Relaxed structures from a DFT study of interstitial W at the Frank partial of interstitial type in Si (Fd-3m)

They can include metastable forms and reference structures, such as a clean host or a free molecule. Learned potentials proposed many of the starting structures, and made any amorphous part.

The defect in the dipole's cell (Si624W, charge +2), relaxed in r2SCAN:
625
Lattice="20.0514 -20.3168 -0.0005 20.2121 20.3168 -0.0013 0 0 15.3992" pbc="T T T"
Si 25.361 -12.406 0.018
Si 18.656 -9.756 0.015
Si 14.137 -9.137 -0.002
Si 20.905 -9.014 0.035
Si 14.145 -6.751 0.038
Si 25.569 6.799 0.021
Si 18.804 9.016 0.036
Si 21.052 9.768 0.014
Si 14.339 12.392 0.021
Si 25.374 -10.065 0.053
Si 27.659 -9.546 0.096
Si 27.654 -7.167 0.105
Si 20.924 -6.664 0.073
Si 29.93 -6.637 0.099
Si 23.204 -5.985 0.092
Si 16.379 -5.89 0.063
Si 29.963 -4.263 0.098
Si 23.238 -3.608 0.131
Si 16.387 -3.513 0.113
Si 25.527 -2.913 0.147
Si 11.803 -2.805 0.117
Si 18.665 -2.739 0.122
Si 21.042 2.744 0.121
Si 28.046 2.949 0.138
Si 23.322 3.526 0.109
Si 16.46 3.6 0.135
Si 23.34 5.909 0.061
Si 16.503 5.975 0.096
Si 9.782 6.549 0.128
Si 18.782 6.665 0.074
Si 12.049 7.126 0.114
Si 12.046 9.505 0.096
Si 14.327 10.047 0.057
Si 25.419 -0.486 0.241
Si 18.711 -0.368 0.186
Si 20.985 0.373 0.185
Si 14.172 2.889 0.163
Si 9.761 4.154 0.174
Si 14.178 0.471 0.275
Si 11.916 -0.294 0.423
Si 27.629 0.294 0.406
Si 31.204 1.427 1.365
Si 8.292 -1.337 1.468
Si 6.004 -1.136 1.595
Si 33.627 -1.108 1.699
Si 5.946 1.125 1.656
Si 33.523 1.16 1.72
Si 3.834 1.952 1.741
Si 37.796 1.983 1.744
Si 22.072 18.346 1.735
Si 19.731 -19.15 1.758
Si 17.564 -15.992 1.84
Si 6.384 -4.761 1.838
Si 8.503 -3.63 1.838
Si 35.762 -1.932 1.77
Si 31.249 3.763 1.772
Si 33.371 4.844 1.83
Si 22.126 16.005 1.835
Si 19.923 19.156 1.758
Si 24.119 -16.067 1.871
Si 19.76 -15.204 1.857
Si 26.445 -13.261 1.942
Si 13.107 -13.151 1.861
Si 19.759 -12.873 1.897
Si 15.291 -12.205 1.885
Si 21.995 -12.15 1.918
Si 15.288 -9.85 1.922
Si 10.823 -9.543 1.885
Si 17.516 -9.009 1.943
Si 10.863 -7.169 1.883
Si 33.325 -4.741 1.904
Si 35.613 -4.244 1.873
Si 6.364 4.731 1.898
Si 26.75 6.102 1.945
Si 28.867 7.267 1.866
Si 22.202 9.029 1.941
Si 28.895 9.64 1.88
Si 24.428 9.89 1.919
Si 17.708 12.149 1.919
Si 24.435 12.248 1.883
Si 19.94 12.88 1.896
Si 13.251 13.247 1.949
Si 26.615 13.23 1.862
Si 19.932 15.212 1.856
Si 28.744 -10.458 2.026
Si 22.014 -9.815 1.958
Si 24.291 -9.197 1.98
Si 31.007 -7.528 2.032
Si 24.308 -6.834 2.013
Si 17.526 -6.649 1.984
Si 26.593 -6.23 2.034
Si 12.987 -6.016 1.967
Si 19.788 -5.884 2.003
Si 12.971 -3.584 2.032
Si 19.814 -3.521 2.043
Si 15.234 -2.733 2.046
Si 24.474 2.731 2.037
Si 19.893 3.526 2.043
Si 26.717 3.64 1.997
Si 19.925 5.889 2.002
Si 13.116 6.196 2.043
Si 22.187 6.667 1.981
Si 15.395 6.819 2.018
Si 8.699 7.481 2.038
Si 15.416 9.183 1.983
Si 17.69 9.813 1.958
Si 10.962 10.415 2.025
Si 26.62 -3.82 2.069
Si 28.96 -3.359 2.064
Si 22.102 -2.8 2.062
Si 22.117 -0.422 2.122
Si 17.575 0.42 2.12
Si 17.604 2.795 2.063
Si 10.796 3.15 2.133
Si 13.077 3.791 2.079
Si 15.307 -0.34 2.173
Si 24.383 0.332 2.178
W 28.836 1.392 2.301
Si 10.877 0.715 2.423
Si 28.933 -1.06 2.571
Si 8.821 -0.069 3.331
Si 5.024 -1.925 3.542
Si 30.83 0.311 3.486
Si 32.402 -1.55 3.62
Si 2.866 -1.161 3.649
Si 36.782 1.174 3.649
Si 7.147 1.593 3.575
Si 34.624 1.964 3.598
Si 20.746 -18.344 3.686
Si 36.812 -1.141 3.671
Si 2.832 1.152 3.665
Si 30.031 4.284 3.741
Si 18.902 18.353 3.683
Si 20.833 -16.003 3.778
Si 23.05 -15.268 3.798
Si 16.482 -15.217 3.773
Si 23.082 -12.955 3.84
Si 16.441 -12.895 3.809
Si 18.654 -12.097 3.826
Si 11.975 -10.183 3.813
Si 9.712 -6.526 3.8
Si 5.179 -4.214 3.754
Si 9.729 -4.138 3.786
Si 32.24 -3.873 3.827
Si 7.447 3.876 3.82
Si 34.522 4.259 3.763
Si 30.035 6.661 3.782
Si 32.165 7.78 3.794
Si 25.593 9.185 3.844
Si 27.745 10.267 3.812
Si 21.054 12.109 3.823
Si 27.789 12.632 3.792
Si 23.265 12.919 3.805
Si 16.615 12.954 3.839
Si 23.225 15.241 3.765
Si 16.638 15.27 3.797
Si 18.853 16.009 3.776
Si 25.362 -12.404 3.868
Si 25.375 -10.062 3.905
Si 18.654 -9.758 3.866
Si 27.661 -9.54 3.947
Si 14.137 -9.138 3.851
Si 20.902 -9.02 3.886
Si 14.145 -6.752 3.889
Si 20.92 -6.672 3.924
Si 23.197 -6 3.944
Si 16.38 -5.89 3.914
Si 27.953 3.046 3.937
Si 23.343 5.908 3.906
Si 16.503 5.975 3.945
Si 18.782 6.665 3.923
Si 25.578 6.785 3.882
Si 18.805 9.016 3.885
Si 12.045 9.506 3.949
Si 21.052 9.767 3.863
Si 14.327 10.046 3.907
Si 14.339 12.391 3.872
Si 27.655 -7.159 3.963
Si 29.928 -6.615 3.981
Si 29.943 -4.232 4.041
Si 23.232 -3.632 3.979
Si 16.389 -3.513 3.964
Si 25.516 -2.945 4.011
Si 11.803 -2.806 3.967
Si 18.667 -2.739 3.973
Si 18.713 -0.368 4.037
Si 20.989 0.372 4.038
Si 21.049 2.744 3.97
Si 14.172 2.889 4.013
Si 23.33 3.527 3.956
Si 16.459 3.6 3.985
Si 9.761 4.154 4.024
Si 9.782 6.55 3.978
Si 12.048 7.126 3.965
Si 25.524 -0.549 4.103
Si 14.177 0.471 4.126
Si 11.915 -0.295 4.274
Si 27.836 -0.037 4.279
Si 8.29 -1.336 5.319
Si 6.002 -1.135 5.444
Si 33.683 -1.104 5.528
Si 5.944 1.126 5.505
Si 33.752 1.159 5.54
Si 31.5 1.463 5.457
Si 19.728 -19.148 5.604
Si 35.801 -1.95 5.585
Si 3.833 1.952 5.59
Si 37.792 1.984 5.59
Si 22.069 18.347 5.581
Si 19.919 19.157 5.602
Si 24.119 -16.066 5.72
Si 17.567 -15.991 5.692
Si 19.763 -15.203 5.708
Si 13.101 -13.166 5.723
Si 19.761 -12.872 5.748
Si 15.285 -12.209 5.74
Si 10.819 -9.553 5.74
Si 10.861 -7.176 5.735
Si 6.385 -4.76 5.688
Si 35.624 -4.253 5.723
Si 8.503 -3.629 5.688
Si 31.192 3.738 5.693
Si 6.364 4.732 5.748
Si 33.322 4.83 5.69
Si 28.857 7.23 5.73
Si 28.898 9.613 5.731
Si 24.436 12.246 5.731
Si 19.941 12.879 5.744
Si 26.614 13.231 5.712
Si 19.933 15.211 5.703
Si 22.126 16.005 5.683
Si 26.445 -13.26 5.793
Si 21.995 -12.15 5.769
Si 15.285 -9.854 5.775
Si 22.015 -9.815 5.809
Si 24.291 -9.195 5.833
Si 17.514 -9.01 5.795
Si 17.527 -6.65 5.835
Si 12.985 -6.02 5.818
Si 33.329 -4.733 5.757
Si 19.927 5.889 5.85
Si 26.743 6.05 5.807
Si 22.191 6.664 5.829
Si 22.203 9.027 5.79
Si 15.416 9.183 5.833
Si 17.69 9.814 5.807
Si 24.43 9.886 5.768
Si 17.707 12.15 5.767
Si 13.252 13.252 5.793
Si 28.745 -10.455 5.877
Si 31.009 -7.527 5.894
Si 24.31 -6.834 5.867
Si 26.592 -6.224 5.893
Si 19.789 -5.883 5.853
Si 26.626 -3.819 5.93
Si 12.971 -3.587 5.882
Si 19.819 -3.52 5.893
Si 22.109 -2.799 5.908
Si 15.233 -2.734 5.896
Si 24.489 2.726 5.877
Si 17.606 2.795 5.911
Si 19.896 3.526 5.891
Si 26.748 3.596 5.901
Si 13.077 3.792 5.929
Si 13.116 6.196 5.893
Si 15.395 6.819 5.867
Si 8.699 7.483 5.888
Si 10.963 10.416 5.879
Si 28.91 -3.202 5.999
Si 22.146 -0.421 5.957
Si 15.308 -0.341 6.023
Si 24.425 0.328 6.003
Si 17.575 0.42 5.969
Si 10.796 3.15 5.983
Si 28.848 -0.785 6.328
Si 10.873 0.715 6.274
Si 8.817 -0.067 7.182
Si 30.868 0.083 7.216
Si 5.02 -1.923 7.39
Si 7.14 1.593 7.428
Si 20.742 -18.344 7.536
Si 32.53 -1.586 7.47
Si 2.863 -1.16 7.497
Si 36.811 -1.145 7.515
Si 2.829 1.153 7.515
Si 36.831 1.169 7.527
Si 34.693 1.96 7.48
Si 18.903 18.35 7.527
Si 20.834 -16.003 7.627
Si 23.052 -15.269 7.648
Si 16.475 -15.215 7.618
Si 9.71 -6.527 7.649
Si 5.178 -4.211 7.602
Si 9.727 -4.139 7.635
Si 29.964 4.204 7.642
Si 34.516 4.252 7.607
Si 32.133 7.745 7.648
Si 27.789 12.626 7.639
Si 23.225 15.24 7.612
Si 18.859 16.007 7.625
Si 23.083 -12.955 7.69
Si 16.444 -12.894 7.66
Si 25.363 -12.403 7.718
Si 18.656 -12.094 7.677
Si 11.964 -10.21 7.667
Si 18.658 -9.754 7.716
Si 14.126 -9.151 7.702
Si 20.906 -9.012 7.736
Si 14.14 -6.761 7.74
Si 32.246 -3.879 7.678
Si 7.446 3.876 7.67
Si 29.996 6.591 7.655
Si 25.577 6.785 7.732
Si 18.806 9.016 7.733
Si 25.592 9.181 7.693
Si 21.054 9.766 7.712
Si 27.746 10.26 7.659
Si 21.055 12.108 7.672
Si 14.339 12.393 7.719
Si 23.266 12.917 7.653
Si 16.617 12.952 7.69
Si 16.644 15.267 7.651
Si 25.377 -10.061 7.755
Si 27.662 -9.538 7.798
Si 27.659 -7.157 7.815
Si 20.928 -6.662 7.774
Si 29.926 -6.592 7.832
Si 23.207 -5.98 7.794
Si 16.376 -5.895 7.763
Si 23.248 -3.604 7.832
Si 16.387 -3.516 7.813
Si 11.802 -2.807 7.817
Si 18.667 -2.74 7.821
Si 21.054 2.744 7.816
Si 27.928 2.811 7.828
Si 23.337 3.522 7.803
Si 16.462 3.599 7.834
Si 23.345 5.905 7.754
Si 16.505 5.974 7.794
Si 9.782 6.55 7.828
Si 18.784 6.664 7.772
Si 12.048 7.126 7.816
Si 12.046 9.505 7.8
Si 14.327 10.047 7.755
Si 29.941 -4.202 7.882
Si 25.535 -2.901 7.861
Si 18.721 -0.368 7.881
Si 21.002 0.371 7.876
Si 14.174 2.888 7.862
Si 9.76 4.154 7.874
Si 25.533 -0.478 7.971
Si 14.176 0.47 7.973
Si 11.914 -0.296 8.122
Si 27.794 0.285 8.139
Si 8.284 -1.336 9.168
Si 31.385 1.367 9.199
Si 5.995 -1.136 9.296
Si 33.737 -1.11 9.391
Si 5.935 1.125 9.358
Si 33.67 1.153 9.35
Si 3.82 1.951 9.447
Si 22.068 18.345 9.43
Si 19.747 -19.151 9.468
Si 17.566 -15.991 9.537
Si 6.382 -4.759 9.535
Si 8.5 -3.628 9.536
Si 35.841 -1.95 9.456
Si 37.819 1.983 9.463
Si 31.202 3.67 9.529
Si 33.317 4.803 9.54
Si 22.13 16.004 9.532
Si 19.918 19.155 9.452
Si 24.119 -16.068 9.571
Si 19.762 -15.202 9.555
Si 26.445 -13.261 9.642
Si 13.093 -13.188 9.567
Si 19.763 -12.872 9.597
Si 15.276 -12.219 9.587
Si 21.997 -12.148 9.618
Si 15.282 -9.863 9.623
Si 10.814 -9.555 9.588
Si 17.511 -9.014 9.644
Si 10.86 -7.179 9.584
Si 33.332 -4.74 9.601
Si 35.626 -4.252 9.573
Si 6.364 4.731 9.598
Si 28.842 7.237 9.584
Si 22.203 9.027 9.639
Si 28.892 9.614 9.585
Si 24.43 9.886 9.617
Si 17.71 12.148 9.617
Si 24.435 12.246 9.582
Si 19.943 12.879 9.594
Si 13.256 13.248 9.645
Si 26.612 13.233 9.558
Si 19.937 15.21 9.554
Si 28.746 -10.456 9.726
Si 22.016 -9.813 9.657
Si 24.292 -9.192 9.681
Si 31.009 -7.519 9.738
Si 24.311 -6.829 9.715
Si 17.525 -6.653 9.684
Si 26.592 -6.217 9.74
Si 12.983 -6.022 9.667
Si 19.787 -5.883 9.702
Si 12.971 -3.588 9.731
Si 19.816 -3.521 9.742
Si 15.233 -2.735 9.744
Si 24.483 2.741 9.742
Si 19.902 3.526 9.74
Si 26.739 3.606 9.734
Si 19.928 5.889 9.699
Si 26.734 6.048 9.662
Si 13.117 6.192 9.741
Si 22.191 6.663 9.678
Si 15.396 6.818 9.716
Si 8.699 7.482 9.738
Si 15.418 9.181 9.68
Si 17.692 9.812 9.656
Si 10.963 10.421 9.728
Si 26.626 -3.81 9.775
Si 28.903 -3.171 9.83
Si 22.104 -2.794 9.758
Si 22.129 -0.417 9.813
Si 17.575 0.42 9.811
Si 17.609 2.795 9.761
Si 10.796 3.149 9.832
Si 13.077 3.789 9.777
Si 15.308 -0.341 9.869
Si 24.395 0.345 9.86
Si 28.81 -0.732 10.144
Si 10.875 0.714 10.122
Si 8.819 -0.068 11.029
Si 30.851 0.077 11.047
Si 5.014 -1.924 11.243
Si 32.523 -1.586 11.301
Si 7.144 1.593 11.273
Si 34.639 1.946 11.299
Si 20.733 -18.347 11.409
Si 2.854 -1.162 11.352
Si 36.836 -1.143 11.38
Si 2.822 1.151 11.378
Si 36.792 1.17 11.369
Si 18.92 18.35 11.39
Si 20.832 -16.005 11.476
Si 23.05 -15.269 11.497
Si 16.48 -15.22 11.467
Si 23.082 -12.955 11.54
Si 16.443 -12.898 11.505
Si 18.655 -12.096 11.524
Si 11.964 -10.211 11.512
Si 14.126 -9.152 11.549
Si 9.71 -6.523 11.496
Si 5.178 -4.213 11.453
Si 9.727 -4.136 11.483
Si 32.249 -3.879 11.521
Si 7.446 3.875 11.519
Si 29.973 4.189 11.468
Si 34.524 4.242 11.45
Si 30.001 6.582 11.491
Si 32.133 7.743 11.49
Si 25.59 9.185 11.547
Si 27.74 10.275 11.504
Si 21.053 12.108 11.524
Si 27.786 12.636 11.487
Si 16.621 12.95 11.54
Si 23.264 12.919 11.503
Si 23.224 15.242 11.465
Si 16.648 15.264 11.497
Si 18.861 16.007 11.475
Si 25.362 -12.403 11.568
Si 25.376 -10.06 11.603
Si 18.657 -9.756 11.564
Si 27.663 -9.537 11.646
Si 20.905 -9.013 11.584
Si 14.14 -6.762 11.588
Si 20.926 -6.662 11.623
Si 23.205 -5.98 11.642
Si 16.375 -5.895 11.612
Si 23.341 5.911 11.61
Si 16.505 5.975 11.644
Si 18.784 6.665 11.622
Si 25.574 6.788 11.582
Si 18.805 9.016 11.585
Si 12.049 9.498 11.642
Si 21.053 9.766 11.562
Si 14.33 10.042 11.603
Si 14.344 12.386 11.566
Si 27.658 -7.155 11.659
Si 29.923 -6.582 11.671
Si 29.94 -4.183 11.712
Si 23.242 -3.604 11.68
Si 16.386 -3.517 11.662
Si 25.528 -2.901 11.704
Si 11.802 -2.806 11.665
Si 18.664 -2.74 11.67
Si 18.707 -0.368 11.73
Si 20.978 0.375 11.723
Si 21.052 2.747 11.674
Si 27.919 2.818 11.67
Si 14.173 2.888 11.711
Si 23.337 3.531 11.663
Si 16.461 3.599 11.682
Si 9.761 4.153 11.723
Si 9.782 6.548 11.677
Si 12.05 7.121 11.662
Si 25.512 -0.478 11.815
Si 14.179 0.47 11.823
Si 11.916 -0.295 11.971
Si 27.765 0.291 11.989
Si 8.287 -1.336 13.016
Si 31.359 1.369 13.023
Si 5.999 -1.136 13.144
Si 33.723 -1.111 13.229
Si 5.947 1.125 13.206
Si 33.644 1.153 13.2
Si 19.7 -19.15 13.33
Si 35.829 -1.949 13.302
Si 3.836 1.951 13.294
Si 37.753 1.978 13.327
Si 22.064 18.348 13.292
Si 19.911 19.156 13.32
Si 24.117 -16.067 13.42
Si 17.566 -15.995 13.386
Si 19.762 -15.207 13.405
Si 13.101 -13.181 13.406
Si 19.759 -12.875 13.446
Si 15.283 -12.216 13.431
Si 10.816 -9.548 13.432
Si 10.86 -7.173 13.43
Si 6.383 -4.758 13.387
Si 33.342 -4.75 13.437
Si 35.63 -4.253 13.417
Si 8.502 -3.628 13.386
Si 31.214 3.684 13.356
Si 6.363 4.731 13.447
Si 33.33 4.809 13.378
Si 28.844 7.255 13.413
Si 28.89 9.629 13.422
Si 24.434 12.25 13.432
Si 19.941 12.88 13.447
Si 26.612 13.234 13.409
Si 19.932 15.212 13.407
Si 22.125 16.006 13.386
Si 26.445 -13.262 13.491
Si 21.994 -12.151 13.467
Si 15.285 -9.86 13.47
Si 22.013 -9.816 13.506
Si 24.289 -9.196 13.53
Si 17.513 -9.013 13.492
Si 17.524 -6.652 13.533
Si 12.984 -6.019 13.515
Si 26.74 6.057 13.512
Si 22.187 6.666 13.531
Si 22.201 9.029 13.492
Si 15.417 9.183 13.532
Si 17.691 9.814 13.508
Si 24.426 9.891 13.465
Si 17.708 12.15 13.47
Si 13.259 13.24 13.489
Si 28.745 -10.459 13.573
Si 31.014 -7.538 13.564
Si 24.306 -6.833 13.563
Si 26.587 -6.227 13.587
Si 19.786 -5.884 13.551
Si 26.617 -3.819 13.616
Si 12.97 -3.586 13.58
Si 19.813 -3.522 13.592
Si 22.099 -2.796 13.606
Si 15.232 -2.734 13.594
Si 24.491 2.741 13.602
Si 17.603 2.795 13.611
Si 19.892 3.526 13.591
Si 26.764 3.608 13.589
Si 13.078 3.79 13.628
Si 19.925 5.889 13.552
Si 13.117 6.194 13.592
Si 15.396 6.819 13.567
Si 8.699 7.48 13.587
Si 10.965 10.408 13.566
Si 28.895 -3.19 13.666
Si 22.098 -0.419 13.654
Si 15.307 -0.341 13.721
Si 24.35 0.346 13.685
Si 17.574 0.42 13.666
Si 10.797 3.149 13.682
Si 28.765 -0.747 14.021
Si 10.877 0.714 13.972
Si 30.834 0.029 14.842
Si 8.822 -0.071 14.879
Si 5.024 -1.925 15.093
Si 32.508 -1.611 15.133
Si 7.149 1.592 15.125
Si 20.745 -18.346 15.24
Si 2.868 -1.161 15.201
Si 36.79 -1.144 15.244
Si 2.832 1.151 15.216
Si 36.721 1.17 15.249
Si 34.542 1.945 15.192
Si 20.832 -16.004 15.328
Si 23.05 -15.27 15.348
Si 16.485 -15.221 15.314
Si 9.712 -6.524 15.346
Si 5.179 -4.213 15.304
Si 9.729 -4.136 15.334
Si 34.528 4.247 15.293
Si 30.036 4.327 15.282
Si 30.035 6.681 15.322
Si 32.167 7.786 15.332
Si 27.788 12.636 15.338
Si 23.224 15.242 15.315
Si 18.853 16.011 15.328
Si 18.887 18.356 15.25
Si 23.08 -12.957 15.389
Si 16.441 -12.898 15.354
Si 18.654 -12.097 15.374
Si 11.977 -10.18 15.358
Si 32.262 -3.906 15.358
Si 7.447 3.876 15.369
Si 25.589 9.196 15.395
Si 27.744 10.272 15.352
Si 21.054 12.109 15.374
Si 23.265 12.919 15.354
Si 16.615 12.955 15.393
Si 16.639 15.272 15.352
